Relaxed surfaces of FeCo3Ti2Si2 (Pn-3m)

Miller indices refer to the conventional cell with roughly a = 5.7 Å. A slab's termination, or an adsorbate's site, needn't be the most stable one. Unless it was free, the lattice is the bulk crystal's, which may come from another functional.

A (110) slab (18 Co, 6 Fe, 12 Si and 12 Ti atoms, net moment 18 μB), relaxed in r2SCAN with the first 16 atoms held:
48
Lattice="5.6971 0 0 0 8.057 0 0 0 24.7712" pbc="T T F"
Fe 0 0 11.378
Co 2.849 0 11.378
Si 1.424 2.014 11.378
Ti 4.273 2.014 11.378
Co 0 4.028 11.378
Fe 2.849 4.028 11.378
Si 1.424 6.043 11.378
Ti 4.273 6.043 11.378
Ti 1.424 0 13.393
Si 4.273 0 13.393
Co 0 2.014 13.393
Co 2.849 2.014 13.393
Ti 1.424 4.028 13.393
Si 4.273 4.028 13.393
Co 0 6.043 13.393
Co 2.849 6.043 13.393
Ti 4.273 2.014 7.239
Ti 4.273 6.043 7.239
Fe 2.762 0 7.318
Fe 0.086 4.028 7.318
Co 0.066 0 7.449
Si 1.424 2.014 7.39
Co 2.783 4.028 7.449
Si 1.424 6.043 7.39
Si 4.284 0 9.334
Co 2.891 2.007 9.348
Co 5.654 2.022 9.348
Si 4.262 4.028 9.334
Co 5.654 6.035 9.348
Co 2.891 6.05 9.348
Ti 1.421 0 9.384
Ti 1.427 4.028 9.384
Co 0.035 0 15.422
Fe 2.803 0 15.425
Ti 4.273 2.014 15.389
Fe 0.045 4.028 15.425
Co 2.813 4.028 15.422
Ti 4.273 6.043 15.389
Si 1.424 2.014 15.456
Si 1.424 6.043 15.456
Co 2.929 2.015 17.309
Co 5.617 2.014 17.309
Co 2.929 6.042 17.309
Co 5.617 6.043 17.309
Si 4.278 0 17.378
Si 4.268 4.028 17.378
Ti 1.45 0 17.489
Ti 1.398 4.028 17.489

A (211) slab (30 Co, 10 Fe, 20 Si and 20 Ti atoms, net moment 29.4 μB), relaxed in r2SCAN with the first 24 atoms held:
80
Lattice="8.057 0 0 0 9.8677 0 0 0 26.3292" pbc="T T F"
Fe 0 1.645 12.002
Co 4.028 1.645 12.002
Si 0 4.112 12.002
Si 4.028 4.112 12.002
Fe 0 6.578 12.002
Co 4.028 6.578 12.002
Ti 0 9.045 12.002
Ti 4.028 9.045 12.002
Co 2.014 0 13.165
Co 6.043 0 13.165
Ti 2.014 2.467 13.165
Ti 6.043 2.467 13.165
Co 2.014 4.934 13.165
Co 6.043 4.934 13.165
Si 2.014 7.401 13.165
Si 6.043 7.401 13.165
Si 0 0.822 14.328
Si 4.028 0.822 14.328
Co 0 3.289 14.328
Fe 4.028 3.289 14.328
Ti 0 5.756 14.328
Ti 4.028 5.756 14.328
Co 0 8.223 14.328
Fe 4.028 8.223 14.328
Ti 0 5.573 7.353
Fe 0 8.164 7.413
Si 0 0.675 7.488
Fe 0 3.1 7.514
Ti 2.085 9.036 8.436
Ti 5.972 9.036 8.436
Si 1.978 4.076 8.522
Si 6.079 4.076 8.522
Co 1.882 1.671 8.602
Co 6.175 1.671 8.602
Co 1.951 6.499 8.592
Co 6.106 6.499 8.592
Fe 4.028 5.042 9.384
Ti 4.028 2.499 9.48
Si 4.028 7.443 9.604
Co 0 4.941 9.715
Si 0 7.372 9.653
Co 0 9.768 9.718
Fe 4.028 9.857 9.716
Ti 0 2.434 9.766
Si 2.03 0.826 10.823
Si 6.027 0.826 10.823
Ti 2.048 5.755 10.813
Ti 6.009 5.755 10.813
Co 2.012 8.239 10.807
Co 6.045 8.239 10.807
Co 2.061 3.284 10.861
Co 5.996 3.284 10.861
Co 2.064 1.659 15.469
Co 5.993 1.659 15.469
Si 2.035 4.11 15.51
Si 6.022 4.11 15.51
Co 2.024 6.548 15.531
Co 6.033 6.548 15.531
Ti 2.037 9.041 15.495
Ti 6.02 9.041 15.495
Ti 0 2.485 16.573
Co 4.028 4.897 16.638
Fe 0 4.997 16.612
Fe 0 9.852 16.624
Si 0 7.405 16.665
Si 4.028 7.391 16.683
Co 4.028 9.825 16.725
Ti 4.028 2.43 16.815
Co 1.929 3.265 17.732
Co 6.128 3.265 17.732
Co 1.979 8.274 17.724
Co 6.078 8.274 17.724
Si 1.984 0.834 17.778
Si 6.073 0.834 17.778
Ti 2.069 5.749 17.869
Ti 5.988 5.749 17.869
Co 0 1.763 18.689
Si 0 4.171 18.836
Co 0 6.568 18.832
Ti 0 9.163 18.879

A (321) slab (42 Co, 14 Fe, 28 Si and 28 Ti atoms, net moment 39.4 μB), relaxed in r2SCAN with the first 48 atoms held:
112
Lattice="9.8677 0 0 3.2892 12.3072 0 0 0 26.1197" pbc="T T F"
Si 0.822 0.44 11.157
Co 3.289 0.44 11.157
Ti 5.756 0.44 11.157
Co 8.223 0.44 11.157
Ti 2.467 6.593 11.157
Co 4.934 6.593 11.157
Si 7.401 6.593 11.157
Co 9.868 6.593 11.157
Co 3.289 4.395 11.918
Ti 5.756 4.395 11.918
Co 8.223 4.395 11.918
Si 10.69 4.395 11.918
Fe 4.934 10.549 11.918
Si 7.401 10.549 11.918
Fe 9.868 10.549 11.918
Ti 12.335 10.549 11.918
Co 1.645 2.198 12.679
Si 4.112 2.198 12.679
Co 6.578 2.198 12.679
Ti 9.045 2.198 12.679
Co 3.289 8.351 12.679
Ti 5.756 8.351 12.679
Co 8.223 8.351 12.679
Si 10.69 8.351 12.679
Co 0 0 13.441
Ti 2.467 0 13.441
Co 4.934 0 13.441
Si 7.401 0 13.441
Fe 1.645 6.154 13.441
Si 4.112 6.154 13.441
Fe 6.578 6.154 13.441
Ti 9.045 6.154 13.441
Ti 2.467 3.956 14.202
Co 4.934 3.956 14.202
Si 7.401 3.956 14.202
Co 9.868 3.956 14.202
Si 4.112 10.11 14.202
Co 6.578 10.11 14.202
Ti 9.045 10.11 14.202
Co 11.512 10.11 14.202
Si 0.822 1.758 14.963
Fe 3.289 1.758 14.963
Ti 5.756 1.758 14.963
Fe 8.223 1.758 14.963
Ti 2.467 7.912 14.963
Co 4.934 7.912 14.963
Si 7.401 7.912 14.963
Co 9.868 7.912 14.963
Ti 8.884 11.392 7.354
Si 3.976 11.382 7.494
Fe 6.413 11.374 7.501
Fe 11.455 11.406 7.451
Si 7.368 9.222 8.141
Ti 12.298 9.161 8.061
Co 9.778 9.239 8.24
Co 4.96 9.286 8.205
Ti 9.045 0.96 8.83
Ti 5.723 6.988 8.754
Fe 8.239 7.089 8.849
Co 1.677 0.725 8.94
Si 4.083 0.826 8.872
Co 6.504 0.789 8.95
Fe 3.243 6.978 8.905
Si 10.663 7.024 8.889
Ti 9.063 4.822 9.53
Si 4.099 4.851 9.65
Si 10.655 10.981 9.628
Co 6.538 4.844 9.738
Co 1.676 4.953 9.724
Co 3.196 10.974 9.682
Ti 5.721 10.951 9.709
Co 8.225 10.969 9.66
Fe 5.056 2.676 10.128
Ti 2.51 2.662 10.23
Si 7.454 2.65 10.343
Fe 9.866 2.629 10.444
Co 6.541 8.715 10.406
Si 4.099 8.769 10.371
Ti 9.033 8.774 10.401
Co 11.521 8.818 10.391
Co 8.186 5.723 15.701
Si 10.671 5.706 15.747
Co 9.852 11.848 15.733
Co 4.977 11.933 15.715
Si 7.416 11.899 15.745
Ti 12.342 11.878 15.695
Co 3.235 5.696 15.805
Ti 5.716 5.671 15.881
Co 6.525 3.389 16.4
Co 1.668 3.513 16.377
Ti 5.78 9.71 16.414
Fe 8.291 9.687 16.434
Si 4.097 3.488 16.462
Fe 3.28 9.684 16.465
Si 10.703 9.675 16.489
Ti 8.998 3.513 16.552
Co 9.832 1.245 17.137
Co 4.983 1.335 17.113
Si 7.412 1.303 17.22
Si 4.129 7.522 17.223
Co 11.57 7.542 17.165
Co 6.555 7.589 17.167
Ti 2.489 1.388 17.295
Ti 9.04 7.428 17.274
Co 6.572 11.42 17.907
Co 11.589 11.431 17.851
Si 4.141 11.459 17.953
Ti 9.081 11.485 18.045
Co 5.054 9.331 18.485
Si 7.464 9.288 18.615
Co 9.851 9.269 18.605
Ti 2.587 9.295 18.67

A (111) slab (24 Co, 8 Fe, 16 Si and 16 Ti atoms, net moment 22 μB), relaxed in r2SCAN with the first 24 atoms held:
64
Lattice="8.057 0 0 4.0285 6.9775 0 0 0 27.0347" pbc="T T F"
Si 0 0 11.462
Si 4.028 0 11.462
Si 2.014 3.489 11.462
Si 6.043 3.489 11.462
Co 2.014 1.163 12.284
Co 6.043 1.163 12.284
Co 4.028 4.652 12.284
Fe 8.057 4.652 12.284
Ti 4.028 2.326 13.106
Ti 8.057 2.326 13.106
Ti 6.043 5.815 13.106
Ti 10.071 5.815 13.106
Fe 0 0 13.928
Co 4.028 0 13.928
Co 2.014 3.489 13.928
Co 6.043 3.489 13.928
Si 2.014 1.163 14.751
Si 6.043 1.163 14.751
Si 4.028 4.652 14.751
Si 8.057 4.652 14.751
Fe 4.028 2.326 15.573
Co 8.057 2.326 15.573
Co 6.043 5.815 15.573
Co 10.071 5.815 15.573
Co 2.046 1.181 7.517
Co 6.011 1.181 7.517
Co 4.028 4.615 7.517
Fe 8.057 4.652 7.458
Si 4.028 2.326 8.25
Si 8.057 2.271 8.243
Si 5.995 5.842 8.243
Si 10.119 5.842 8.243
Co 6.066 3.502 8.916
Co 10.048 3.502 8.916
Co 8.057 6.951 8.916
Fe 0 0 8.969
Ti 2.046 1.181 9.809
Ti 6.011 1.181 9.809
Ti 4.028 4.615 9.809
Ti 8.057 4.652 9.815
Fe 4.028 2.326 10.671
Co 8.057 2.315 10.651
Co 6.033 5.82 10.651
Co 10.081 5.82 10.651
Ti 0 0 16.379
Ti 4.028 0.012 16.387
Ti 2.024 3.483 16.387
Ti 6.033 3.483 16.387
Fe 8.057 4.652 17.247
Co 2.016 1.164 17.26
Co 6.041 1.164 17.26
Co 4.028 4.65 17.26
Si 4.028 2.326 18.138
Si 8.057 2.325 18.131
Si 6.042 5.815 18.131
Si 10.072 5.815 18.131
Co 6.046 3.49 18.737
Co 10.068 3.49 18.737
Co 8.057 6.974 18.737
Fe 0 0 18.755
Ti 1.982 1.144 19.624
Ti 6.075 1.144 19.624
Ti 4.028 4.689 19.624
Ti 8.057 4.652 19.581
